Relaxed structures: Fm-3m NaCl(110) on Ia-3 Y2O3(110)

4 cells of NaCl(110) on 1 of Y2O3(110), with [1-11] along [1-1-1]; the film is strained by −4.7% and −4.7% in the plane and +4.1% along its normal. The learned potential PET-MAD placed the film on the substrate, for up to three pairs of terminations. DFT then relaxed up to 6 Å on each side of the interface, with the rest of the substrate held and the rest of the film rigid, and the same atoms of each slab alone.

The interface (40 Cl, 40 Na, 60 O and 40 Y atoms), relaxed in r2SCAN+rVV10:
180
Lattice="9.167 0 0 -3.0557 8.6428 0 0 0 51.2" pbc="T T F"
O 3.828 2.338 6.624
O 0.858 4.26 6.561
Y 4.315 0.217 6.75
O 6.652 5.924 6.78
O 2.449 6.985 6.822
Y 1.542 2.227 6.929
Y 4.61 6.529 6.956
O -0.659 1.963 7.132
Y -1.24 4.171 7.104
O 2.268 0.02 7.168
Y 1.724 5.346 8.271
O 4.039 5.229 8.547
O 5.252 7.834 8.505
O 5.252 0.819 8.569
Y -1.715 7.266 8.58
Y 4.409 2.998 8.66
O 2.087 3.108 8.847
O 6.603 3.384 8.802
O -0.465 5.402 8.803
Y 7.477 1.26 8.908
O -0.732 8.544 10.217
O 2.057 6.441 10.292
Y 4.379 6.633 10.337
O -0.462 2.312 10.483
Y 4.58 0.002 10.57
Y -1.515 4.332 10.556
O 6.586 6.342 10.618
Y 1.736 2.026 10.787
O 4.054 2.213 10.788
O 6.852 0.077 10.88
Y -1.329 7.422 12.177
O 6.584 3.242 12.256
O -0.473 5.26 12.338
O 4.05 5.587 12.265
Y 7.838 1.361 12.42
Y 1.726 5.683 12.42
O 2.061 3.468 12.503
O 0.862 0.806 12.584
O 0.861 7.841 12.575
Y 4.385 3.381 12.663
Y 7.441 4.462 14.048
O 3.917 8.638 13.972
O -2.329 6.713 14.053
O 3.783 1.839 14.21
Y 1.528 2.161 14.291
Y 4.583 6.482 14.291
O -0.727 2.482 14.373
O 2.329 6.251 14.529
Y 1.726 8.502 14.535
O 5.25 4.326 14.611
Y 7.838 0.94 15.919
O 2.194 3.515 15.999
O -0.862 5.123 16.007
O 0.994 0.853 16.08
Y 4.385 2.96 16.163
Y -1.726 7.282 16.163
O 0.473 7.704 16.245
O 5.638 1.08 16.326
O 5.117 7.377 16.318
Y 1.329 5.542 16.406
O 5.385 4.231 17.715
O 8.173 2.119 17.796
Y 1.329 2.301 17.791
Y 4.583 0 18.034
Y -1.528 4.321 18.034
O 2.583 6.624 17.952
O 3.529 2.018 18.115
Y 4.782 6.342 18.277
O -2.061 6.524 18.272
O 0.727 4.412 18.353
O 1.002 1.249 19.739
Y 4.786 3.102 19.662
O 5.641 0.925 19.84
O 0.468 7.564 19.751
Y 7.838 1.354 19.878
Y 1.73 5.681 19.908
O 5.11 7.79 19.98
O 6.977 3.523 20.056
O 3.911 5.127 20.069
Y -1.742 7.704 20.116
O 3.781 2.355 21.512
O 0.874 4.297 21.471
Y 4.386 0.119 21.558
O 6.814 6.184 21.685
Y 1.536 2.159 21.79
Y 4.541 6.473 21.833
O 2.298 6.791 21.872
O 8.446 1.877 21.987
Y -1.344 4.192 22.038
O -0.862 8.634 22.13
O 3.972 5.101 23.423
Y 1.7 5.173 23.39
Y -1.732 7.284 23.524
O 5.225 0.77 23.568
Y 4.388 2.99 23.569
O 6.602 3.277 23.587
O 5.278 7.79 23.595
Y 7.338 1.153 23.704
O 2.07 3.004 23.772
O -0.505 5.505 23.753
Na 4.48 6.305 25.349
Na 7.631 4.257 25.471
Na 4.613 0.1 25.73
Na 1.698 2.407 25.881
Cl -1.101 8.237 26.013
Cl 1.886 5.94 26.061
Cl 8.111 1.615 26.204
Cl 4.579 3.176 26.287
Cl -1.294 4.635 28.145
Cl 4.888 6.74 28.054
Na 0.269 0.266 28.293
Na 6.356 2.438 28.327
Na 3.292 4.619 28.311
Na 0.249 6.762 28.259
Cl 4.876 0.246 28.351
Cl 1.755 2.465 28.46
Na 6.362 5.691 30.216
Na 3.334 1.35 30.325
Cl 7.893 1.349 30.309
Cl 4.849 3.544 30.319
Na 0.202 3.556 30.308
Cl 1.776 5.693 30.306
Cl -1.275 7.826 30.297
Na 3.358 7.805 30.263
Na 0.256 0.28 32.348
Cl 4.84 0.28 32.348
Cl 1.784 2.441 32.348
Na 6.368 2.441 32.348
Cl -1.272 4.602 32.348
Na 3.312 4.602 32.348
Na 0.256 6.762 32.348
Cl 4.84 6.762 32.348
Na 3.312 1.361 34.39
Cl 7.896 1.361 34.39
Na 0.256 3.521 34.39
Cl 4.84 3.521 34.39
Cl 1.784 5.682 34.39
Na 6.368 5.682 34.39
Cl -1.272 7.843 34.39
Na 3.312 7.843 34.39
Na 0.256 0.28 36.433
Cl 4.84 0.28 36.433
Cl 1.784 2.441 36.433
Na 6.368 2.441 36.433
Cl -1.272 4.602 36.433
Na 3.312 4.602 36.433
Na 0.256 6.762 36.433
Cl 4.84 6.762 36.433
Na 3.312 1.361 38.475
Cl 7.896 1.361 38.475
Na 0.256 3.521 38.475
Cl 4.84 3.521 38.475
Cl 1.784 5.682 38.475
Na 6.368 5.682 38.475
Cl -1.272 7.843 38.475
Na 3.312 7.843 38.475
Na 0.253 0.282 40.479
Cl 4.841 0.28 40.537
Cl 1.785 2.44 40.537
Na 6.365 2.443 40.479
Cl -1.27 4.601 40.537
Na 3.309 4.604 40.479
Na 0.253 6.764 40.479
Cl 4.841 6.762 40.537
Cl 7.893 1.363 42.512
Cl 4.837 3.523 42.512
Cl 1.782 5.684 42.512
Cl -1.274 7.845 42.512
Na 3.312 1.359 42.627
Na 0.256 3.52 42.627
Na 6.368 5.681 42.627
Na 3.312 7.841 42.627
Na 0.251 0.282 44.428
Na 6.363 2.442 44.428
Na 3.307 4.603 44.428
Na 0.251 6.764 44.428
Cl 4.839 0.28 44.647
Cl 1.784 2.441 44.647
Cl -1.272 4.601 44.647
Cl 4.839 6.762 44.647

The strained slab of Fm-3m NaCl(110) alone (40 Cl and 40 Na atoms), relaxed in r2SCAN+rVV10:
80
Lattice="9.167 0 0 -3.0557 8.6428 0 0 0 32" pbc="T T F"
Cl 7.895 1.355 6.765
Cl 4.84 3.516 6.765
Cl 1.784 5.676 6.765
Cl -1.272 7.837 6.765
Na 3.31 1.356 6.983
Na 0.254 3.516 6.983
Na 6.366 5.677 6.983
Na 3.31 7.838 6.983
Na 0.257 0.276 8.784
Na 6.368 2.436 8.784
Na 3.313 4.597 8.784
Na 0.257 6.758 8.784
Cl 4.84 0.276 8.899
Cl 1.784 2.437 8.899
Cl -1.272 4.597 8.899
Cl 4.84 6.758 8.899
Na 3.312 1.356 10.93
Cl 7.898 1.355 10.876
Na 0.257 3.517 10.93
Cl 4.842 3.516 10.876
Cl 1.786 5.676 10.876
Na 6.368 5.678 10.93
Cl -1.269 7.837 10.876
Na 3.312 7.838 10.93
Na 0.259 0.275 12.935
Cl 4.842 0.275 12.935
Cl 1.787 2.436 12.935
Na 6.37 2.436 12.935
Cl -1.269 4.596 12.935
Na 3.314 4.596 12.935
Na 0.259 6.757 12.935
Cl 4.842 6.757 12.935
Na 3.314 1.355 14.978
Cl 7.898 1.355 14.978
Na 0.259 3.516 14.978
Cl 4.842 3.516 14.978
Cl 1.787 5.677 14.978
Na 6.37 5.677 14.978
Cl -1.269 7.837 14.978
Na 3.314 7.837 14.978
Na 0.259 0.275 17.02
Cl 4.842 0.275 17.02
Cl 1.787 2.436 17.02
Na 6.37 2.436 17.02
Cl -1.269 4.596 17.02
Na 3.314 4.596 17.02
Na 0.259 6.757 17.02
Cl 4.842 6.757 17.02
Na 3.314 1.355 19.063
Cl 7.898 1.355 19.063
Na 0.259 3.516 19.063
Cl 4.842 3.516 19.063
Cl 1.787 5.677 19.063
Na 6.37 5.677 19.063
Cl -1.269 7.837 19.063
Na 3.314 7.837 19.063
Na 0.256 0.277 21.067
Cl 4.844 0.274 21.125
Cl 1.788 2.435 21.125
Na 6.367 2.438 21.067
Cl -1.268 4.596 21.125
Na 3.312 4.598 21.067
Na 0.256 6.759 21.067
Cl 4.844 6.756 21.125
Cl 7.896 1.357 23.1
Cl 4.84 3.518 23.1
Cl 1.784 5.678 23.1
Cl -1.271 7.839 23.1
Na 3.315 1.354 23.215
Na 0.259 3.515 23.215
Na 6.37 5.675 23.215
Na 3.315 7.836 23.215
Na 0.254 0.276 25.015
Na 6.365 2.437 25.015
Na 3.31 4.598 25.015
Na 0.254 6.758 25.015
Cl 4.842 0.274 25.235
Cl 1.786 2.435 25.235
Cl -1.27 4.596 25.235
Cl 4.842 6.756 25.235

The interface (40 Cl, 40 Na, 60 O and 40 Y atoms), relaxed in r2SCAN+rVV10:
180
Lattice="9.167 0 0 -3.0557 8.6428 0 0 0 51.2" pbc="T T F"
O 5.155 0.825 6.61
O 5.423 8.007 6.623
Y 1.737 5.123 6.657
O 3.927 5.138 6.697
O -0.431 5.522 6.82
Y 4.38 2.929 6.858
O 2.05 3.072 6.944
Y -1.753 7.263 6.871
Y 7.308 1.183 7.031
O 6.492 3.27 7.005
Y 4.395 6.605 8.236
O -0.757 8.548 8.236
O 2.039 6.404 8.366
O -0.489 2.272 8.52
Y -1.496 4.283 8.486
O 6.604 6.33 8.642
Y 1.501 8.625 8.553
Y 1.686 2.013 8.838
O 6.793 0.095 8.889
O 4.019 2.173 8.882
O 6.594 3.25 10.3
O 4.067 5.609 10.279
Y -1.328 7.403 10.252
O -0.473 5.261 10.383
Y 7.82 1.367 10.463
O 2.052 3.471 10.549
Y 1.728 5.679 10.482
O 0.85 0.788 10.638
O 0.835 7.836 10.625
Y 4.398 3.394 10.703
O 3.917 8.638 12.013
Y 7.441 4.462 12.089
O -2.329 6.713 12.094
O 3.783 1.839 12.251
Y 1.528 2.161 12.332
Y 4.583 6.482 12.332
O -0.727 2.482 12.413
O 2.329 6.251 12.57
Y 1.726 8.502 12.575
O 5.25 4.326 12.651
Y 7.838 0.94 13.96
O 2.194 3.515 14.039
O -0.862 5.123 14.048
O 0.994 0.853 14.121
Y 4.385 2.96 14.203
Y -1.726 7.282 14.203
O 0.473 7.704 14.286
O 5.638 1.08 14.367
Y 1.329 5.542 14.446
O 5.117 7.377 14.358
O 8.173 2.119 15.836
Y 1.329 2.301 15.831
O 5.385 4.231 15.755
O 2.583 6.624 15.993
Y 4.583 0 16.074
Y -1.528 4.321 16.074
O 3.529 2.018 16.156
Y 4.782 6.342 16.317
O -2.061 6.524 16.312
O 0.727 4.412 16.393
Y 4.782 3.101 17.702
O 0.994 1.265 17.79
O 0.473 7.563 17.782
O 5.638 0.939 17.863
Y 7.838 1.361 17.945
Y 1.726 5.683 17.945
O 5.117 7.789 18.028
O 6.973 3.52 18.101
O 3.917 5.128 18.109
Y -1.726 7.703 18.189
O 0.854 4.333 19.494
Y 4.378 0.148 19.576
O 3.78 2.395 19.567
O 6.844 6.165 19.749
Y 1.527 2.168 19.789
Y 4.589 6.485 19.822
O 2.332 6.816 19.9
O 8.441 1.932 20.048
Y -1.312 4.183 20.02
O 2.188 0.013 20.163
O 5.237 0.816 21.532
Y 1.748 5.306 21.472
O 4.037 5.199 21.61
O 5.243 7.827 21.551
Y 4.384 2.985 21.683
O 2.07 3.08 21.794
O 6.595 3.383 21.76
Y -1.743 7.277 21.759
O -0.469 5.386 21.862
Y 7.457 1.203 21.979
Y 4.356 6.674 23.331
O -0.795 8.568 23.32
O -0.427 2.342 23.438
Y 7.627 4.306 23.392
O 2.034 6.454 23.354
Y 4.609 0.015 23.528
Y 1.77 1.974 23.621
O 6.513 6.174 23.556
O 4.003 2.246 23.737
O 6.801 0.092 23.825
Na -1.64 7.325 25.325
Na 7.809 1.319 25.453
Na 1.653 5.691 25.628
Na 4.458 3.042 25.81
Cl 4.242 5.96 26.01
Cl 7.286 4.058 26.076
Cl 1.492 2.556 26.198
Cl 1.066 8.4 26.202
Cl -1.921 7.528 28.035
Cl 7.365 1.042 28.108
Na 5.801 5.321 28.242
Na 2.801 7.527 28.233
Na 2.734 1.007 28.279
Na -0.291 3.238 28.282
Cl 1.199 5.411 28.259
Cl 4.299 3.148 28.395
Na -0.344 6.473 30.205
Na 5.801 8.595 30.185
Cl 1.208 2.103 30.267
Na 5.852 2.084 30.263
Na 2.727 4.294 30.261
Cl 7.339 4.289 30.266
Cl 4.289 6.446 30.255
Cl 1.23 8.586 30.267
Na 2.75 1.036 32.302
Cl 7.333 1.036 32.302
Na -0.306 3.197 32.302
Cl 4.278 3.197 32.302
Cl 1.222 5.358 32.302
Na 5.806 5.358 32.302
Cl -1.834 7.519 32.302
Na 2.75 7.519 32.302
Cl 1.222 2.117 34.344
Na 5.806 2.117 34.344
Na 2.75 4.277 34.344
Cl 7.333 4.277 34.344
Na -0.306 6.438 34.344
Cl 4.278 6.438 34.344
Cl 1.222 8.599 34.344
Na 5.806 8.599 34.344
Na 2.75 1.036 36.387
Cl 7.333 1.036 36.387
Na -0.306 3.197 36.387
Cl 4.278 3.197 36.387
Cl 1.222 5.358 36.387
Na 5.806 5.358 36.387
Cl -1.834 7.519 36.387
Na 2.75 7.519 36.387
Cl 1.222 2.117 38.429
Na 5.806 2.117 38.429
Na 2.75 4.277 38.429
Cl 7.333 4.277 38.429
Na -0.306 6.438 38.429
Cl 4.278 6.438 38.429
Cl 1.222 8.599 38.429
Na 5.806 8.599 38.429
Na 2.747 1.039 40.433
Na -0.309 3.199 40.433
Na 5.803 5.36 40.433
Na 2.747 7.521 40.433
Cl 7.335 1.036 40.491
Cl 4.279 3.196 40.491
Cl 1.224 5.357 40.491
Cl -1.832 7.518 40.491
Cl 1.22 2.119 42.466
Cl 7.331 4.279 42.466
Cl 4.275 6.44 42.466
Cl 1.22 8.601 42.466
Na 5.806 2.116 42.581
Na 2.75 4.276 42.581
Na -0.306 6.437 42.581
Na 5.806 8.598 42.581
Na 2.745 1.038 44.382
Na -0.311 3.199 44.382
Na 5.801 5.359 44.382
Na 2.745 7.52 44.382
Cl 7.333 1.036 44.602
Cl 4.277 3.197 44.602
Cl 1.222 5.357 44.602
Cl -1.834 7.518 44.602
